Relaxed point defects in LiMoO2 (R-3m)

Each is one defect in a periodic cell, named by the atoms that it adds and removes. Nearby atoms may have rearranged, and its site needn't be the most stable one. Unless it was free, the lattice is the bulk crystal's, which may come from another functional.

One Mo vacancy (Li24Mo23O48), relaxed in r2SCAN+U:
95
Lattice="-7.7235 4.4592 -5.0208 9.2061 1.6697 -5.0155 20.0866 -11.597 -5.0101" pbc="T T T"
Mo 15.383 -3.489 -12.561
Mo 23.082 -6.436 -12.515
Mo 20.076 -6.251 -12.522
Mo 18.439 -3.737 -12.525
O 15.468 -5.303 -11.363
O 13.938 -2.958 -11.381
O 18.459 -5.509 -11.327
O 12.168 -0.084 -11.282
Li 12.407 -1.892 -10.137
Li 15.366 -7.284 -10.03
Li 12.473 -7.05 -10.008
Li 18.49 -7.099 -10.019
Li 10.825 -4.572 -10.021
Li 16.919 -4.597 -10.031
Li 13.97 -4.486 -10.041
Li 9.313 -1.814 -10.026
Li 7.555 0.75 -10.004
Li 21.517 -7.151 -9.923
O 21.613 -8.876 -8.75
O 23.204 -6.456 -8.778
O 4.683 -0.834 -8.813
O 24.551 -9.008 -8.676
O 19.829 -6.359 -8.68
O 13.853 -6.328 -8.72
O 10.833 -6.161 -8.726
O 17.033 -6.207 -8.698
O 15.36 -3.72 -8.733
O 9.176 -3.621 -8.697
O 12.349 -3.556 -8.733
O 10.673 -1.011 -8.721
O 7.657 -0.902 -8.748
O 6.128 1.551 -8.653
O 3.095 1.766 -8.717
O 1.444 4.345 -8.745
Mo 20.027 -8.133 -7.519
Mo 17.032 -7.986 -7.504
Mo 15.412 -5.484 -7.513
Mo 18.648 -5.372 -7.5
Mo 12.394 -5.313 -7.508
Mo 16.906 -2.851 -7.536
Mo 10.751 -2.787 -7.522
Mo 13.909 -2.69 -7.538
Mo 7.668 -2.643 -7.518
Mo 6.03 -0.263 -7.526
Mo 12.246 -0.179 -7.545
Mo 3.152 -0.036 -7.533
Mo 9.214 -0.014 -7.538
Mo 7.64 2.526 -7.525
Mo 1.485 2.562 -7.528
Mo 4.655 2.618 -7.512
O 17.008 -4.652 -6.364
O 7.554 0.729 -6.398
O 1.551 0.781 -6.354
O 20.077 -9.906 -6.292
O 17.064 -9.762 -6.291
O 15.436 -7.25 -6.295
O 12.425 -7.095 -6.272
O 18.59 -7.13 -6.289
O 10.793 -4.558 -6.307
O 7.749 -4.406 -6.31
O 13.953 -4.45 -6.326
O 12.315 -1.931 -6.305
O 9.258 -1.791 -6.334
O 4.665 0.826 -6.303
O -1.477 0.946 -6.324
O 3.063 3.383 -6.33
O -3.132 3.479 -6.33
O 0.02 3.562 -6.317
O 6.212 -1.715 -6.239
Li 6.126 -3.422 -5.099
Li 4.551 -1.085 -5.109
Li 15.507 -8.864 -5.004
Li 9.218 -3.666 -5.015
Li 12.373 -3.587 -5.008
Li 10.713 -1.073 -5.015
Li 7.708 -0.896 -5.022
Li 1.568 -0.817 -5.026
Li 6.147 1.559 -5.047
Li -0.1 1.737 -5.028
Li 3.048 1.804 -5.025
Li -3.073 1.925 -5.042
Li 13.784 -6.415 -4.921
Li 10.97 -6.221 -4.931
O 4.641 -2.6 -3.757
O 9.308 -5.306 -3.72
O 7.654 -2.745 -3.723
O 3 -0.07 -3.734
O 6.166 0.045 -3.703
O 0.01 0.084 -3.738
O -1.622 2.622 -3.737
O -4.607 2.732 -3.705
Mo 6.2 -1.737 -2.521
Mo 4.542 0.792 -2.516
Mo 1.564 0.943 -2.525
O 1.58 -0.84 -1.314
